Relaxed point defects in Ba4Sb4Te11 (Pnnm)

Each is one defect in a periodic cell, named by the atoms that it adds and removes. Nearby atoms may have rearranged, and its site needn't be the most stable one. Unless it was free, the lattice is the bulk crystal's, which may come from another functional.

One Ba vacancy (Ba15Sb16Te44, charge -2), relaxed in r2SCAN+rVV10:
75
Lattice="-9.6429 0 0 0 0 -9.7706 0 -29.6173 0" pbc="T T T"
Te -6.698 -21.845 -9.753
Sb -8.249 -19.437 -9.757
Te -0.967 -13.844 -9.76
Sb -4.016 -12.927 -9.754
Sb -9.392 -2.129 -9.755
Sb -5.577 -16.689 -9.723
Te -6.294 -11.268 -9.679
Sb -6.141 -4.624 -9.712
Te -3.767 -28.692 -9.645
Te -1.634 -26.139 -7.744
Te -4.746 -14.842 -7.726
Te -8.059 -3.499 -7.68
Te -0.348 -19.91 -7.576
Te -9.395 -9.697 -7.592
Ba -8.917 -23.342 -7.355
Ba -0.755 -6.309 -7.397
Ba -6.338 -27.945 -7.311
Ba -4.088 -21.008 -7.286
Ba -1.382 -16.368 -7.333
Ba -5.578 -8.712 -7.322
Ba -3.326 -1.739 -7.277
Te -5.044 -24.559 -7.1
Te -4.498 -5.133 -7.087
Te -6.454 -18.363 -7.012
Te -3.18 -11.355 -6.957
Te -0.006 -0.041 -6.911
Sb -0.753 -27.693 -4.957
Te -8.1 -26.039 -4.965
Sb -5.106 -16.936 -4.984
Te -3.81 -28.604 -4.868
Te -1.879 -22.579 -4.853
Te -6.873 -21.836 -4.892
Sb -8.31 -19.379 -4.913
Te -2.815 -18.589 -4.943
Sb -4.696 -12.609 -4.936
Te -6.943 -10.978 -4.895
Sb -1.298 -10.299 -4.913
Te -2.744 -7.84 -4.899
Te -7.751 -7.005 -4.928
Sb -6.267 -4.64 -4.929
Te -5.832 -0.998 -4.907
Sb -3.371 -24.951 -4.838
Te -1.06 -13.919 -4.814
Te -1.548 -3.563 -4.813
Sb -8.885 -1.934 -4.813
Te -8.642 -15.794 -4.668
Te -9.633 -29.571 -2.862
Te -6.452 -18.27 -2.893
Te -3.22 -11.345 -2.866
Te -5.146 -24.492 -2.678
Te -4.58 -5.063 -2.685
Ba -6.319 -27.878 -2.499
Ba -4.101 -20.942 -2.464
Ba -5.548 -8.7 -2.5
Ba -3.307 -1.67 -2.462
Ba -8.887 -23.331 -2.395
Ba -1.555 -16.459 -2.372
Ba -0.725 -6.274 -2.431
Ba -8.122 -13.109 -2.328
Te -0.261 -19.906 -2.242
Te -9.322 -9.719 -2.201
Te -1.571 -26.109 -2.096
Te -4.839 -14.835 -2.027
Te -7.998 -3.454 -2.031
Sb -3.484 -25.001 -0.067
Te -5.869 -0.907 -0.126
Sb -0.228 -27.459 -0.012
Te -7.6 -25.796 -0.002
Te -2.057 -22.6 -0.015
Te -3.276 -18.387 -0.017
Te -8.645 -15.9 -0.022
Sb -1.451 -10.092 -0.013
Te -2.99 -7.701 -0.05
Te -7.576 -7.015 -0.015
Te -2.018 -3.789 -0.003

One Ba vacancy (Ba15Sb16Te44, charge -1, atomic moments summing to 0.6 μB), relaxed in r2SCAN+rVV10:
75
Lattice="-9.6429 0 0 0 0 -9.7706 0 -29.6173 0" pbc="T T T"
Te -6.708 -21.864 -9.754
Sb -8.222 -19.465 -9.768
Te -0.943 -13.872 -9.753
Sb -3.972 -12.912 -9.764
Te -3.768 -28.692 -9.653
Te -3.32 -18.437 -9.727
Sb -5.569 -16.683 -9.717
Te -6.208 -11.205 -9.707
Sb -6.144 -4.632 -9.714
Sb -9.386 -2.129 -9.75
Te -1.646 -26.155 -7.745
Te -4.73 -14.822 -7.734
Te -8.047 -3.501 -7.681
Te -0.332 -19.919 -7.59
Te -9.406 -9.683 -7.619
Ba -8.936 -23.356 -7.355
Ba -1.355 -16.438 -7.355
Ba -0.737 -6.27 -7.39
Ba -6.337 -27.955 -7.31
Ba -4.128 -21.038 -7.284
Ba -5.556 -8.657 -7.313
Ba -3.331 -1.736 -7.282
Te -5.051 -24.557 -7.097
Te -4.489 -5.121 -7.083
Te -6.53 -18.283 -6.992
Te -3.165 -11.361 -6.966
Te -0.007 -0.037 -6.917
Sb -0.757 -27.702 -4.952
Te -8.107 -26.045 -4.965
Te -2.836 -18.615 -4.973
Sb -5.099 -16.935 -4.977
Sb -4.713 -12.599 -4.964
Te -3.811 -28.604 -4.871
Te -1.88 -22.564 -4.863
Te -6.872 -21.85 -4.89
Sb -8.324 -19.436 -4.89
Te -6.929 -10.935 -4.864
Sb -1.26 -10.254 -4.936
Te -2.738 -7.846 -4.895
Te -7.772 -7.006 -4.912
Sb -6.265 -4.647 -4.927
Te -5.831 -0.999 -4.91
Sb -3.371 -24.944 -4.843
Te -1.541 -3.564 -4.816
Sb -8.885 -1.924 -4.822
Te -1.033 -13.883 -4.677
Te -8.667 -15.767 -4.611
Te -9.631 -29.575 -2.86
Te -6.456 -18.269 -2.893
Te -3.149 -11.426 -2.907
Te -5.147 -24.504 -2.681
Te -4.573 -5.061 -2.687
Ba -6.319 -27.892 -2.5
Ba -4.116 -20.979 -2.46
Ba -5.505 -8.621 -2.525
Ba -3.306 -1.667 -2.468
Ba -8.906 -23.367 -2.395
Ba -1.69 -16.574 -2.371
Ba -0.702 -6.242 -2.442
Ba -8.069 -13.046 -2.283
Te -0.262 -19.926 -2.228
Te -9.341 -9.687 -2.193
Te -1.588 -26.122 -2.092
Te -4.861 -14.81 -2.021
Te -7.985 -3.447 -2.026
Te -8.68 -15.942 -0.155
Sb -3.486 -25.008 -0.061
Te -2.979 -7.662 -0.052
Te -5.866 -0.91 -0.125
Sb -0.228 -27.463 -0.012
Te -7.599 -25.802 -0.006
Te -2.064 -22.595 0
Sb -1.498 -10.064 -0.025
Te -7.583 -7.031 -0.025
Te -2.014 -3.786 -0.004

One Sb vacancy (Ba16Sb15Te44, charge +1), loosely relaxed in r2SCAN+rVV10:
75
Lattice="-9.6429 0 0 0 0 -9.7706 0 -29.6173 0" pbc="T T T"
Te -3.753 -28.7 -9.73
Te -6.692 -21.836 -9.749
Sb -8.185 -19.454 -9.694
Te -8.646 -15.785 -9.693
Te -1.036 -13.776 -9.685
Sb -4.073 -12.909 -9.739
Sb -1.546 -10.104 -9.685
Te -3.033 -7.687 -9.703
Te -7.885 -6.894 -9.654
Sb -5.609 -16.711 -9.642
Te -6.361 -11.228 -9.606
Te -7.14 -4.403 -8.551
Te -1.622 -26.16 -7.825
Te -4.781 -14.789 -7.653
Te -0.336 -19.91 -7.559
Ba -6.293 -27.923 -7.367
Ba -8.931 -23.35 -7.377
Te -9.522 -9.772 -7.413
Ba -4.065 -21.045 -7.296
Ba -1.49 -16.528 -7.314
Ba -0.776 -6.276 -7.264
Ba -3.268 -1.744 -7.345
Te -4.998 -24.543 -7.165
Ba -8.118 -13.161 -7.244
Ba -5.584 -8.643 -7.246
Te -9.611 -0.066 -7.112
Te -6.408 -18.318 -6.961
Te -4.327 -5.242 -6.975
Te -3.18 -11.376 -6.724
Sb -6.408 -4.616 -5.254
Sb -0.733 -27.717 -5.123
Te -8.098 -26.057 -5.028
Te -1.073 -13.869 -4.959
Te -5.81 -1.022 -4.993
Te -3.782 -28.635 -4.908
Sb -3.32 -24.922 -4.908
Te -1.862 -22.531 -4.864
Te -6.873 -21.805 -4.901
Sb -8.321 -19.399 -4.893
Te -2.787 -18.623 -4.852
Sb -5.05 -16.953 -4.899
Te -7.793 -7.051 -4.927
Te -1.486 -3.633 -4.873
Sb -8.855 -1.874 -4.935
Te -6.907 -10.931 -4.755
Te -2.879 -7.784 -4.815
Sb -4.653 -12.621 -4.658
Sb -1.398 -10.2 -4.732
Te -8.604 -15.692 -4.638
Te -9.575 -29.6 -2.952
Te -5.136 -24.519 -2.767
Te -6.497 -18.205 -2.845
Te -3.315 -11.205 -2.626
Ba -6.318 -27.899 -2.537
Ba -4.147 -20.985 -2.473
Te -8.054 -3.691 -2.454
Ba -3.266 -1.607 -2.45
Ba -8.91 -23.315 -2.422
Ba -1.563 -16.435 -2.36
Ba -5.64 -8.463 -2.394
Ba -0.798 -6.354 -2.404
Te -5.404 -4.603 -2.41
Ba -8.197 -13.052 -2.29
Te -1.534 -26.146 -2.192
Te -0.222 -19.83 -2.186
Te -4.909 -14.793 -1.946
Te -9.272 -9.619 -1.931
Sb -3.461 -25.009 -0.18
Sb -0.163 -27.438 -0.085
Te -7.552 -25.758 -0.058
Te -2.049 -22.591 -0.074
Te -5.853 -0.939 -0.093
Te -3.316 -18.357 -0.018
Te -1.744 -3.785 -0.015
Sb -8.901 -2.467 -0.042

One Sb vacancy (Ba16Sb15Te44, charge +3), relaxed in r2SCAN+rVV10:
75
Lattice="-9.6429 0 0 0 0 -9.7706 0 -29.6173 0" pbc="T T T"
Te -6.662 -21.857 -9.768
Sb -8.14 -19.474 -9.725
Te -8.735 -15.773 -9.737
Te -1.119 -13.758 -9.7
Te -6.475 -11.252 -9.722
Te -3.108 -7.664 -9.663
Te -1.461 -3.587 -9.726
Sb -5.694 -16.723 -9.57
Sb -1.654 -10.094 -9.63
Te -3.657 -28.64 -9.502
Sb -8.519 -2.38 -9.394
Te -7.155 -4.663 -8.239
Te -1.626 -26.334 -7.908
Te -4.805 -14.692 -7.691
Te -0.329 -19.88 -7.624
Ba -6.326 -27.983 -7.356
Ba -8.939 -23.367 -7.412
Ba -4.009 -21.063 -7.354
Te -9.52 -9.702 -7.436
Ba -0.705 -6.193 -7.36
Ba -1.555 -16.521 -7.346
Ba -8.158 -13.2 -7.288
Ba -5.84 -8.798 -7.325
Ba -3.221 -1.723 -7.339
Te -4.927 -24.618 -7.172
Te -9.604 -0.134 -7.061
Te -6.355 -18.342 -7.024
Te -3.301 -11.332 -6.789
Te -4.528 -5.564 -6.815
Te -8.06 -26.051 -5.015
Te -6.846 -21.766 -4.972
Sb -5.012 -16.961 -4.957
Te -1.098 -13.814 -4.988
Sb -1.617 -9.955 -5.037
Sb -6.574 -4.69 -5.025
Sb -8.794 -1.897 -4.978
Te -5.728 -1.086 -4.967
Te -3.732 -28.673 -4.922
Sb -3.227 -24.916 -4.866
Te -1.804 -22.516 -4.901
Sb -8.352 -19.392 -4.925
Te -2.771 -18.664 -4.883
Te -3.172 -7.433 -4.905
Te -1.462 -3.594 -4.906
Sb -0.663 -27.715 -4.765
Te -7.935 -7.127 -4.834
Te -8.671 -15.689 -4.688
Te -6.913 -11.026 -4.739
Sb -4.624 -12.666 -4.569
Te -6.517 -18.147 -2.917
Te -9.409 -0.107 -2.857
Te -5.082 -24.49 -2.8
Te -3.203 -11.11 -2.702
Ba -6.18 -27.836 -2.521
Ba -8.826 -23.32 -2.477
Ba -4.134 -21 -2.496
Ba -3.121 -1.581 -2.459
Ba -1.633 -16.437 -2.404
Ba -5.673 -8.558 -2.389
Ba -0.874 -6.073 -2.432
Te -1.46 -26.161 -2.272
Ba -8.329 -13.076 -2.327
Te -5.289 -4.735 -2.329
Te -0.191 -19.802 -2.217
Te -7.848 -3.621 -2.193
Te -5.043 -14.781 -2.038
Te -9.342 -9.338 -1.791
Sb -0.076 -27.477 -0.168
Te -8.076 -7.197 -0.185
Te -5.707 -0.908 -0.229
Te -7.521 -25.736 -0.052
Sb -3.476 -24.999 -0.052
Te -1.991 -22.635 -0.111
Te -3.391 -18.334 -0.051
Sb -4.182 -12.914 -0.107

One Sb vacancy (Ba16Sb15Te44, charge -1), relaxed in r2SCAN+rVV10:
75
Lattice="-9.6429 0 0 0 0 -9.7706 0 -29.6173 0" pbc="T T T"
Te -3.775 -28.698 -9.759
Sb -4.061 -12.853 -9.755
Te -3.008 -7.775 -9.765
Sb -0.244 -27.536 -9.734
Te -6.701 -21.859 -9.742
Sb -8.18 -19.471 -9.695
Sb -5.574 -16.69 -9.699
Te -8.624 -15.781 -9.718
Te -1.016 -13.775 -9.724
Te -6.356 -11.19 -9.608
Te -7.947 -6.673 -9.605
Te -7.764 -4.209 -8.24
Te -1.645 -26.108 -7.767
Te -4.76 -14.782 -7.686
Te -0.321 -19.921 -7.542
Te -9.482 -9.766 -7.466
Ba -6.304 -27.966 -7.361
Ba -8.899 -23.431 -7.36
Ba -3.261 -1.704 -7.357
Ba -4.058 -21.095 -7.278
Ba -1.48 -16.521 -7.342
Ba -8.111 -13.12 -7.28
Ba -5.587 -8.483 -7.297
Ba -0.912 -6.246 -7.29
Te -4.409 -5.133 -7.177
Te -5.048 -24.55 -7.121
Te -9.511 -0.122 -7.097
Te -6.392 -18.325 -6.953
Te -3.196 -11.34 -6.786
Sb -0.693 -27.848 -5.187
Te -8.112 -26.078 -5.019
Te -1.067 -13.874 -4.967
Sb -6.142 -4.697 -5.024
Te -5.82 -0.997 -5.027
Te -3.762 -28.63 -4.912
Sb -3.377 -24.976 -4.869
Te -6.882 -21.82 -4.871
Sb -8.303 -19.404 -4.9
Te -2.771 -18.622 -4.864
Sb -5.041 -16.955 -4.893
Te -7.808 -7.01 -4.924
Te -1.495 -3.541 -4.909
Te -1.867 -22.582 -4.844
Te -6.876 -10.911 -4.828
Sb -1.36 -10.195 -4.78
Te -2.833 -7.824 -4.802
Te -8.58 -15.675 -4.67
Sb -4.636 -12.61 -4.725
Sb -8.741 -2.104 -4.533
Te -0.009 -29.595 -2.893
Te -6.467 -18.229 -2.833
Te -5.168 -24.524 -2.719
Te -3.333 -11.19 -2.668
Te -4.58 -5.033 -2.729
Ba -6.338 -27.939 -2.559
Ba -4.123 -21.028 -2.463
Ba -0.826 -6.09 -2.48
Ba -3.332 -1.699 -2.537
Ba -8.919 -23.421 -2.404
Ba -1.524 -16.451 -2.377
Ba -5.662 -8.352 -2.398
Ba -8.171 -12.978 -2.323
Te -0.216 -19.854 -2.181
Te -7.863 -3.489 -2.154
Te -1.554 -26.152 -2.108
Te -4.877 -14.77 -1.975
Te -9.268 -9.538 -2.031
Te -5.857 -0.951 -0.171
Sb -3.439 -25.036 -0.142
Te -7.612 -25.854 -0.043
Te -2.039 -22.588 -0.048
Te -3.292 -18.361 -0.036
Sb -1.485 -10.127 -0.002
Te -2.068 -3.814 -0.039
Sb -9.301 -2.39 -0.03

One Sb vacancy (Ba16Sb15Te44, charge -3), relaxed in r2SCAN+rVV10:
75
Lattice="-9.6429 0 0 0 0 -9.7706 0 -29.6173 0" pbc="T T T"
Te -2.085 -22.547 -9.751
Te -6.275 -22.229 -9.751
Te -7.754 -25.864 -9.725
Sb -4.241 -24.374 -9.738
Te -6.234 -11.246 -9.742
Te -1.951 -3.724 -9.738
Sb -9.276 -2.087 -9.699
Te -3.845 -28.561 -9.407
Te -1.828 -26.29 -7.837
Te -4.717 -14.863 -7.738
Te -7.983 -3.558 -7.665
Te -9.316 -9.729 -7.579
Ba -1.206 -16.713 -7.381
Ba -8.01 -13.178 -7.4
Ba -0.7 -6.235 -7.399
Ba -6.493 -28.01 -7.26
Ba -8.965 -23.431 -7.312
Te -0.433 -20.118 -7.323
Ba -5.471 -8.624 -7.339
Ba -3.375 -1.702 -7.254
Ba -4.035 -20.925 -7.237
Te -6.601 -18.275 -7.165
Te -4.44 -5.133 -7.114
Te -5.226 -24.593 -6.874
Te -3.078 -11.353 -6.908
Te -0.149 -0.008 -6.916
Te -0.996 -13.85 -5.198
Sb -5.317 -16.945 -5.013
Sb -8.927 -1.868 -4.954
Te -8.116 -26.059 -4.878
Te -1.926 -22.74 -4.899
Te -6.95 -21.753 -4.883
Te -2.949 -18.427 -4.941
Te -6.756 -11.016 -4.909
Sb -1.301 -10.194 -4.859
Te -2.714 -7.755 -4.91
Te -7.711 -7.018 -4.936
Sb -6.184 -4.637 -4.946
Te -3.871 -28.614 -4.847
Sb -3.367 -25.129 -4.837
Sb -8.631 -19.491 -4.849
Sb -4.471 -12.698 -4.849
Te -1.555 -3.564 -4.805
Te -5.86 -1.052 -4.834
Sb -0.839 -27.577 -4.718
Te -8.542 -15.646 -4.681
Te -5.209 -24.392 -2.864
Te -6.471 -18.247 -2.759
Te -3.154 -11.234 -2.815
Te -9.586 -0.033 -2.841
Te -4.515 -5.05 -2.673
Ba -3.982 -20.921 -2.519
Ba -5.505 -8.547 -2.524
Ba -6.303 -27.84 -2.412
Ba -8.897 -23.316 -2.395
Te -0.394 -20.015 -2.39
Ba -1.445 -16.574 -2.43
Ba -8.092 -13.059 -2.397
Ba -0.685 -6.179 -2.43
Ba -3.267 -1.61 -2.424
Te -1.614 -26.08 -2.185
Te -9.244 -9.652 -2.211
Te -4.81 -14.849 -2.09
Te -7.968 -3.478 -2.019
Te -5.832 -0.925 -0.163
Sb -0.396 -27.521 -0.102
Te -8.505 -15.774 -0.06
Te -0.951 -13.819 -0.053
Sb -1.357 -10.152 -0.051
Te -2.885 -7.763 -0.053
Te -3.144 -18.399 -0.01
Sb -5.534 -16.895 -0.013
Sb -4.009 -13.043 -0.034
Te -7.533 -7.032 -0.018
Sb -6.136 -4.596 -0.004

One Sb vacancy (Ba16Sb15Te44, charge +2, atomic moments summing to 0.6 μB), loosely relaxed in r2SCAN+rVV10:
75
Lattice="-9.6429 0 0 0 0 -9.7706 0 -29.6173 0" pbc="T T T"
Te -6.685 -21.847 -9.753
Sb -8.175 -19.466 -9.708
Te -8.691 -15.779 -9.72
Te -1.076 -13.763 -9.689
Te -6.402 -11.235 -9.674
Sb -1.604 -10.06 -9.651
Te -3.072 -7.633 -9.681
Te -3.7 -28.679 -9.592
Sb -5.656 -16.71 -9.607
Sb -8.711 -2.471 -9.583
Te -7.142 -4.597 -8.401
Te -1.619 -26.259 -7.869
Te -4.8 -14.741 -7.67
Te -0.34 -19.902 -7.584
Ba -6.325 -27.961 -7.361
Ba -8.952 -23.377 -7.393
Te -9.526 -9.73 -7.415
Ba -4.049 -21.061 -7.317
Ba -1.519 -16.529 -7.326
Ba -8.126 -13.171 -7.269
Ba -5.733 -8.708 -7.301
Ba -0.703 -6.22 -7.343
Ba -3.257 -1.743 -7.327
Te -4.951 -24.595 -7.169
Te -9.634 -0.081 -7.06
Te -6.395 -18.33 -6.994
Te -4.398 -5.425 -6.877
Te -3.221 -11.361 -6.747
Sb -6.486 -4.65 -5.162
Te -8.08 -26.064 -5.012
Te -1.089 -13.833 -4.997
Sb -8.838 -1.884 -4.975
Te -5.779 -1.046 -4.97
Te -3.761 -28.651 -4.928
Sb -0.697 -27.727 -4.883
Sb -3.275 -24.929 -4.862
Te -1.841 -22.53 -4.878
Te -6.871 -21.797 -4.933
Sb -8.338 -19.4 -4.915
Te -2.793 -18.64 -4.871
Sb -5.045 -16.957 -4.933
Sb -1.469 -10.112 -4.895
Te -2.989 -7.651 -4.907
Te -7.844 -7.089 -4.871
Te -1.488 -3.606 -4.883
Te -8.634 -15.673 -4.654
Te -6.906 -10.96 -4.746
Sb -4.636 -12.63 -4.604
Te -6.512 -18.177 -2.877
Te -9.472 -0.063 -2.885
Te -5.115 -24.493 -2.774
Te -3.252 -11.161 -2.646
Ba -6.23 -27.856 -2.526
Ba -4.148 -20.991 -2.48
Ba -0.857 -6.193 -2.456
Ba -3.202 -1.584 -2.466
Ba -8.867 -23.324 -2.444
Ba -1.602 -16.442 -2.384
Ba -5.63 -8.501 -2.431
Te -5.347 -4.648 -2.391
Ba -8.276 -13.035 -2.308
Te -7.943 -3.634 -2.319
Te -1.492 -26.153 -2.249
Te -0.219 -19.819 -2.201
Te -4.981 -14.797 -1.987
Te -9.276 -9.417 -1.81
Te -5.788 -0.926 -0.173
Sb -0.118 -27.457 -0.144
Te -7.538 -25.745 -0.055
Sb -3.464 -25.005 -0.082
Te -2.024 -22.609 -0.083
Te -7.983 -7.085 -0.111
Te -3.356 -18.338 -0.029
Sb -4.122 -12.92 -0.047
Te -1.624 -3.681 -0.004

One Sb vacancy (Ba16Sb15Te44, charge -2, atomic moments summing to 0.6 μB), relaxed in r2SCAN+rVV10:
75
Lattice="-9.6429 0 0 0 0 -9.7706 0 -29.6173 0" pbc="T T T"
Sb -5.564 -16.867 -9.76
Te -7.749 -25.852 -9.72
Sb -4.18 -24.33 -9.707
Te -2.012 -22.485 -9.708
Te -6.254 -22.2 -9.733
Te -6.264 -11.27 -9.741
Te -1.955 -3.74 -9.735
Sb -9.289 -2.101 -9.694
Te -3.848 -28.553 -9.428
Te -1.827 -26.236 -7.842
Te -4.712 -14.881 -7.776
Te -7.977 -3.552 -7.661
Te -9.331 -9.755 -7.588
Ba -1.306 -16.658 -7.402
Ba -8.027 -13.187 -7.391
Ba -0.694 -6.23 -7.398
Ba -6.486 -28.008 -7.262
Ba -8.966 -23.457 -7.307
Te -0.418 -20.064 -7.286
Ba -5.471 -8.614 -7.346
Ba -3.364 -1.698 -7.259
Ba -4.026 -20.937 -7.213
Te -6.596 -18.304 -7.128
Te -4.439 -5.135 -7.11
Te -0.147 -29.612 -6.914
Te -5.208 -24.569 -6.887
Te -3.1 -11.386 -6.932
Te -1.002 -13.875 -5.168
Sb -5.277 -16.921 -5.052
Sb -8.922 -1.861 -4.96
Te -8.107 -26.041 -4.871
Te -1.914 -22.733 -4.863
Te -6.889 -21.829 -4.861
Te -2.93 -18.437 -4.917
Sb -4.496 -12.692 -4.861
Te -6.774 -11.018 -4.913
Sb -1.295 -10.207 -4.873
Te -2.713 -7.781 -4.914
Te -7.712 -7.027 -4.942
Sb -6.186 -4.647 -4.945
Te -3.868 -28.606 -4.846
Sb -3.368 -25.122 -4.817
Sb -8.535 -19.574 -4.845
Te -1.545 -3.557 -4.808
Te -5.851 -1.043 -4.838
Sb -0.823 -27.576 -4.719
Te -8.589 -15.724 -4.685
Te -6.513 -18.254 -2.87
Te -5.205 -24.368 -2.833
Te -3.163 -11.271 -2.818
Te -9.584 -0.018 -2.847
Te -4.512 -5.047 -2.674
Ba -3.988 -20.927 -2.531
Ba -5.499 -8.556 -2.523
Ba -6.301 -27.842 -2.408
Ba -8.897 -23.332 -2.359
Te -0.351 -19.958 -2.421
Ba -1.498 -16.522 -2.422
Ba -8.101 -13.087 -2.415
Ba -0.675 -6.176 -2.44
Ba -3.26 -1.614 -2.421
Te -1.615 -26.062 -2.179
Te -9.261 -9.677 -2.234
Te -4.837 -14.87 -2.086
Te -7.962 -3.462 -2.016
Te -5.823 -0.919 -0.161
Sb -0.403 -27.502 -0.091
Sb -4.017 -13.014 -0.064
Sb -1.374 -10.152 -0.064
Te -2.884 -7.766 -0.059
Te -3.201 -18.409 -0.024
Te -8.546 -15.803 -0.046
Te -0.948 -13.813 -0.047
Te -7.536 -7.039 -0.025
Sb -6.134 -4.602 -0.007

One Te vacancy (Ba16Sb16Te43, charge +2), loosely relaxed in r2SCAN+rVV10:
75
Lattice="-9.6429 0 0 0 0 -9.7706 0 -29.6173 0" pbc="T T T"
Sb -0.176 -27.456 -9.676
Te -7.58 -25.788 -9.743
Te -6.683 -21.889 -9.72
Sb -8.186 -19.495 -9.708
Te -8.637 -15.805 -9.727
Sb -4.06 -12.912 -9.698
Te -6.352 -11.24 -9.673
Te -7.592 -6.9 -9.661
Te -1.752 -3.545 -9.735
Te -5.892 -0.987 -9.726
Te -1.661 -26.057 -7.723
Te -4.826 -14.841 -7.726
Te -0.347 -19.939 -7.571
Te -9.4 -9.687 -7.587
Ba -1.508 -16.521 -7.363
Ba -0.818 -6.284 -7.351
Ba -6.278 -27.896 -7.263
Ba -8.876 -23.323 -7.291
Ba -4.1 -21.03 -7.264
Ba -8.148 -13.151 -7.332
Ba -5.525 -8.62 -7.294
Ba -3.25 -1.648 -7.236
Te -4.516 -4.992 -7.145
Te -4.993 -24.574 -7.012
Te -6.429 -18.314 -6.961
Te -3.168 -11.348 -6.917
Te -9.545 -0.141 -6.923
Sb -0.844 -27.545 -5.391
Te -1.063 -13.889 -4.971
Te -8.155 -26.037 -4.92
Sb -8.311 -19.42 -4.924
Te -2.776 -18.634 -4.877
Sb -5.047 -16.973 -4.897
Sb -4.604 -12.636 -4.88
Te -6.888 -10.983 -4.864
Te -2.797 -7.806 -4.894
Te -7.752 -6.988 -4.925
Sb -6.251 -4.631 -4.948
Te -1.523 -3.657 -4.856
Te -5.872 -1.004 -4.92
Te -3.812 -28.653 -4.791
Sb -3.293 -24.925 -4.813
Te -1.879 -22.53 -4.801
Te -6.865 -21.839 -4.836
Te -8.604 -15.722 -4.769
Sb -1.341 -10.228 -4.83
Sb -8.893 -1.998 -4.681
Te -6.509 -18.228 -2.855
Te -3.217 -11.318 -2.8
Te -5.194 -24.569 -2.725
Te -4.511 -5.188 -2.696
Te -0.139 -0.133 -2.683
Ba -6.418 -27.962 -2.472
Ba -3.399 -1.76 -2.48
Ba -4.149 -20.953 -2.44
Ba -1.518 -16.468 -2.404
Ba -8.139 -13.125 -2.37
Ba -5.615 -8.677 -2.442
Ba -0.737 -6.331 -2.404
Ba -8.955 -23.324 -2.344
Te -0.234 -19.864 -2.179
Te -9.311 -9.721 -2.198
Te -8.002 -3.653 -2.181
Te -1.591 -26.237 -2.014
Te -4.831 -14.77 -2.02
Sb -9.201 -1.845 -0.408
Sb -3.576 -24.998 -0.261
Sb -6.009 -4.636 -0.231
Te -3.812 -28.739 -0.067
Te -3.307 -18.369 -0.052
Te -2.098 -22.638 -0.01
Sb -5.594 -16.707 -0.045
Te -1.019 -13.794 0
Sb -1.459 -10.09 -0.034
Te -2.977 -7.69 -0.018

One Te vacancy (Ba16Sb16Te43, charge -2), loosely relaxed in r2SCAN+rVV10:
75
Lattice="-9.6429 0 0 0 0 -9.7706 0 -29.6173 0" pbc="T T T"
Sb -0.326 -27.606 -9.741
Te -6.708 -21.884 -9.735
Sb -8.183 -19.495 -9.716
Te -8.665 -15.813 -9.747
Sb -4.105 -12.851 -9.739
Te -6.418 -11.207 -9.686
Te -7.714 -6.834 -9.679
Sb -6.182 -4.429 -9.74
Te -1.644 -3.606 -9.698
Te -5.835 -1.085 -9.646
Te -1.706 -26.183 -7.703
Te -4.82 -14.801 -7.736
Te -0.325 -19.929 -7.561
Te -9.451 -9.719 -7.527
Ba -1.516 -16.544 -7.374
Ba -0.807 -6.157 -7.357
Te -4.596 -4.986 -7.363
Ba -6.264 -27.977 -7.293
Ba -8.929 -23.53 -7.34
Ba -4.068 -21.134 -7.274
Ba -8.161 -13.107 -7.334
Ba -5.598 -8.447 -7.317
Ba -3.139 -1.607 -7.305
Te -9.463 -0.138 -7.153
Te -5.081 -24.523 -7.127
Te -6.395 -18.326 -6.984
Te -3.244 -11.307 -6.901
Sb -0.676 -27.911 -5.021
Te -1.093 -13.871 -5.007
Te -3.689 -28.623 -4.865
Te -8.124 -26.076 -4.948
Te -6.879 -21.84 -4.89
Sb -8.312 -19.441 -4.933
Te -2.784 -18.651 -4.881
Sb -5.045 -16.973 -4.909
Te -6.903 -10.933 -4.878
Te -2.883 -7.709 -4.883
Te -7.785 -6.931 -4.941
Te -1.539 -3.649 -4.919
Te -5.773 -1.121 -4.949
Sb -3.414 -24.996 -4.832
Te -1.864 -22.6 -4.843
Te -8.622 -15.699 -4.757
Sb -4.64 -12.601 -4.835
Sb -1.428 -10.106 -4.848
Sb -6.088 -4.625 -4.791
Sb -8.801 -2.02 -4.669
Te -6.476 -18.252 -2.862
Te -3.322 -11.205 -2.766
Te -5.201 -24.564 -2.651
Te -0.02 -0.073 -2.604
Ba -6.348 -28 -2.546
Ba -4.133 -21.113 -2.469
Ba -3.224 -1.718 -2.462
Ba -8.925 -23.501 -2.405
Ba -1.536 -16.482 -2.422
Ba -8.189 -13.039 -2.393
Ba -5.693 -8.439 -2.441
Ba -0.796 -6.123 -2.431
Te -4.493 -5.105 -2.399
Te -7.973 -3.583 -2.333
Te -0.218 -19.871 -2.207
Te -9.356 -9.642 -2.21
Te -1.638 -26.177 -2.113
Te -4.876 -14.757 -2.017
Te -3.81 -28.703 -0.142
Te -3.301 -18.37 -0.072
Sb -8.98 -1.965 -0.139
Te -7.652 -25.958 -0.033
Sb -3.455 -25.033 -0.035
Te -2.034 -22.59 -0.024
Sb -5.6 -16.715 -0.018
Te -1.04 -13.777 -0.016
Sb -1.463 -10.138 -0.04
Te -2.959 -7.77 -0.022
